Relaxed surfaces of CsRbZrTe3 (Pbcm)

Miller indices refer to the conventional cell with roughly a = 13.7 Å, b = 10.1 Å, c = 7.7 Å. A slab's termination, or an adsorbate's site, needn't be the most stable one. Unless it was free, the lattice is the bulk crystal's, which may come from another functional.

A (100) slab (4 Cs, 4 Rb, 12 Te and 4 Zr atoms), relaxed in r2SCAN with the first 8 atoms held:
24
Lattice="7.7056 0 0 0 10.055 0 0 0 27.4084" pbc="T T F"
Te 0 7.541 12.345
Te 3.853 7.541 12.345
Rb 5.779 0.766 12.441
Rb 1.926 4.261 12.441
Rb 5.779 5.794 14.968
Rb 1.926 9.289 14.968
Te 0 2.514 15.063
Te 3.853 2.514 15.063
Cs 5.779 0.72 8.35
Cs 1.926 4.308 8.35
Te 0 7.541 8.407
Te 3.853 7.541 8.407
Te 1.926 1.054 10.354
Te 5.779 3.974 10.354
Zr 5.779 6.689 10.357
Zr 1.926 8.394 10.357
Zr 5.779 1.661 17.051
Zr 1.926 3.366 17.051
Te 1.926 6.081 17.054
Te 5.779 9.001 17.054
Te 0 2.514 19.002
Te 3.853 2.514 19.002
Cs 5.779 5.747 19.058
Cs 1.926 9.335 19.058

A (100) slab (4 Cs, 4 Rb, 12 Te and 4 Zr atoms), relaxed in r2SCAN with the first 8 atoms held:
24
Lattice="7.7056 0 0 0 10.055 0 0 0 27.5808" pbc="T T F"
Te 0 2.514 12.226
Te 3.853 2.514 12.226
Cs 5.779 5.881 12.441
Cs 1.926 9.202 12.441
Cs 5.779 0.853 15.14
Cs 1.926 4.175 15.14
Te 0 7.541 15.355
Te 3.853 7.541 15.355
Te 0 2.514 8.292
Te 3.853 2.514 8.292
Rb 5.779 5.639 8.463
Rb 1.926 9.444 8.463
Zr 5.779 1.653 10.235
Zr 1.926 3.375 10.235
Te 1.926 6.093 10.173
Te 5.779 8.989 10.173
Zr 5.779 6.68 17.346
Zr 1.926 8.402 17.346
Te 1.926 1.066 17.408
Te 5.779 3.962 17.408
Rb 5.779 0.611 19.117
Rb 1.926 4.416 19.117
Te 0 7.541 19.289
Te 3.853 7.541 19.289

A (201) slab (12 Cs, 12 Rb, 36 Te and 12 Zr atoms), relaxed in r2SCAN with the first 28 atoms held:
72
Lattice="10.055 0 0 0 20.639 0 0 0 31.2094" pbc="T T F"
Rb 9.289 9.722 12.704
Cs 4.175 20.098 12.769
Cs 5.881 15.426 13.315
Rb 0.766 5.164 13.38
Te 2.514 8.346 14.057
Zr 3.351 11.095 14.246
Te 6.048 11.072 14.22
Te 7.541 18.803 14.21
Te 1.021 0.936 14.426
Zr 8.379 0.913 14.401
Te 2.514 13.845 14.437
Te 7.541 3.662 14.59
Rb 5.794 6.845 15.267
Cs 0.853 17.221 15.331
Rb 4.261 2.287 15.942
Cs 9.202 12.549 15.878
Te 2.514 5.469 16.619
Zr 1.676 8.218 16.809
Te 9.034 8.195 16.783
Te 7.541 15.926 16.773
Te 2.514 10.968 16.999
Te 4.007 18.698 16.989
Zr 6.704 18.675 16.964
Te 7.541 0.785 17.153
Rb 9.289 3.968 17.83
Cs 4.175 14.344 17.894
Cs 5.881 9.672 18.441
Rb 0.766 20.049 18.505
Cs 5.711 0.17 8.381
Rb 0.457 10.613 8.622
Te 2.239 14.403 8.837
Te 2.243 19.368 8.759
Te 7.185 9.166 8.909
Te 7.249 4.252 8.986
Zr 3.246 16.934 9.507
Te 5.942 16.971 9.53
Zr 8.271 6.775 9.662
Te 0.914 6.881 9.699
Cs 0.869 2.602 9.806
Rb 5.841 12.716 9.867
Rb 4.275 7.621 10.795
Cs 9.263 18.03 10.77
Te 2.718 11.27 11.396
Te 7.695 1.103 11.548
Zr 1.686 13.907 11.667
Zr 6.697 3.759 11.828
Te 9.059 13.622 11.787
Te 4.012 3.595 12.019
Te 2.497 16.715 12.142
Te 7.53 6.554 12.298
Te 2.525 2.577 18.912
Te 7.558 13.055 19.067
Te 6.043 5.536 19.191
Zr 3.358 5.373 19.381
Te 0.996 16.148 19.423
Zr 8.369 15.863 19.543
Te 2.36 8.029 19.661
Te 7.337 18.501 19.813
Rb 5.78 1.51 20.415
Cs 0.792 11.74 20.44
Rb 4.214 17.054 21.343
Cs 9.186 6.53 21.404
Te 9.141 2.25 21.51
Zr 1.784 2.356 21.547
Te 4.113 12.799 21.679
Zr 6.809 12.836 21.702
Te 2.806 4.879 22.223
Te 2.87 20.605 22.3
Te 7.816 15.367 22.373
Te 7.812 10.402 22.451
Rb 9.598 19.158 22.588
Cs 4.344 8.961 22.828

A (211) slab (12 Cs, 12 Rb, 36 Te and 12 Zr atoms), relaxed in r2SCAN with the first 30 atoms held:
72
Lattice="12.6681 0 0 -3.2938 18.3872 0 0 0 30.2809" pbc="T T F"
Te 3.389 17.329 12.62
Te 5.035 8.289 12.756
Rb 3.604 13.646 12.81
Rb 7.164 16.948 12.904
Te 9.026 3.918 12.958
Te 7.379 13.265 13.095
Zr 6.872 10.439 13.307
Rb -1.514 13.026 13.506
Te 1.058 10.199 13.627
Cs -1.152 6.439 14.509
Te 9.012 9.373 14.554
Zr 3.199 9.082 14.829
Te 1.045 15.294 14.903
Cs 2.838 2.389 14.997
Te 2.692 6.254 15.04
Te 6.682 1.884 15.241
Cs 6.536 5.749 15.284
Te 5.035 11.231 15.378
Zr 2.882 17.443 15.452
Te -2.932 17.152 15.727
Cs 10.526 1.699 15.771
Te 5.022 16.326 16.654
Rb 7.594 13.499 16.775
Zr -0.792 16.086 16.974
Te -1.299 13.26 17.186
Te 0.348 4.22 17.323
Rb -1.083 9.577 17.377
Rb 2.477 12.879 17.471
Te 1.045 18.236 17.525
Te 2.692 9.196 17.661
Te -0.613 16.781 7.844
Te 9.664 12.72 7.993
Rb 8.273 16.97 8.207
Rb 2.834 16.428 8.992
Zr -1.209 14.487 9.136
Te 5.703 14.286 9.296
Te 11.295 5.456 9.781
Cs 3.805 10.831 9.834
Te 8.997 1.09 10.084
Zr 7.925 13.13 10.289
Te 0.931 13.259 10.301
Cs 7.471 6.191 10.366
Te 7.506 10.314 10.442
Cs -1.373 9.84 10.458
Zr 10.74 3.082 11.002
Te 9.747 15.327 11.129
Cs 2.145 5.298 11.291
Te 5.014 2.887 11.35
Rb -0.33 17.903 11.664
Te 0.193 1.99 12.294
Zr 7.193 1.728 12.391
Zr 2.181 6.41 17.89
Te 9.181 6.148 17.987
Rb 6.411 8.622 18.617
Te 4.36 5.251 18.931
Cs 7.229 2.84 18.99
Te 9.001 11.198 19.152
Zr 11.302 5.056 19.279
Te -1.426 16.211 19.839
Cs 7.453 16.685 19.823
Cs 1.903 1.947 19.915
Te 5.149 13.266 19.98
Zr -1.845 13.395 19.992
Te 0.377 7.048 20.197
Cs 2.275 15.694 20.447
Te 10.747 2.682 20.5
Te 0.377 12.239 20.985
Zr 7.29 12.038 21.145
Rb 3.246 10.097 21.289
Rb 10.475 9.555 22.074
Te 9.084 13.805 22.288
Te 6.694 9.744 22.437

A (110) slab (8 Cs, 8 Rb, 24 Te and 8 Zr atoms), relaxed in r2SCAN with the first 24 atoms held:
48
Lattice="7.7056 0 0 0 17.0165 0 0 0 32.3848" pbc="T T F"
Zr 1.926 15.908 12.751
Zr 1.926 7.232 12.874
Te 0 13.822 13.24
Te 3.853 13.822 13.24
Te 0 5.148 13.362
Te 3.853 5.148 13.362
Rb 5.779 2 13.501
Cs 5.779 10.49 13.622
Te 1.926 0.512 14.906
Te 1.926 8.798 15.069
Rb 5.779 7.01 16.064
Cs 5.779 15.639 16.083
Rb 1.926 4.065 16.321
Cs 1.926 12.453 16.302
Te 5.779 2.277 17.316
Te 5.779 10.563 17.478
Cs 1.926 0.585 18.763
Rb 1.926 9.075 18.884
Te 0 5.927 19.023
Te 3.853 5.927 19.023
Te 0 14.269 19.145
Te 3.853 14.269 19.145
Zr 5.779 3.843 19.511
Zr 5.779 12.184 19.634
Cs 1.926 6.186 8.543
Rb 1.926 15.023 8.587
Te 5.779 13.265 9.208
Te 5.779 4.599 9.335
Cs 1.926 11.516 10.834
Te 3.863 16.971 10.89
Te 7.695 16.971 10.89
Te 0.002 8.291 11.002
Te 3.851 8.291 11.002
Rb 1.926 2.941 11.247
Zr 5.779 14.882 11.366
Zr 5.779 6.221 11.483
Zr 1.926 4.854 20.902
Zr 1.926 13.209 21.019
Rb 5.779 8.134 21.138
Te 3.855 2.784 21.383
Te 7.704 2.784 21.383
Te 0.01 11.12 21.494
Te 3.842 11.12 21.494
Cs 5.779 16.576 21.551
Te 1.926 6.476 23.05
Te 1.926 14.827 23.177
Cs 5.779 4.889 23.842
Rb 5.779 13.069 23.798
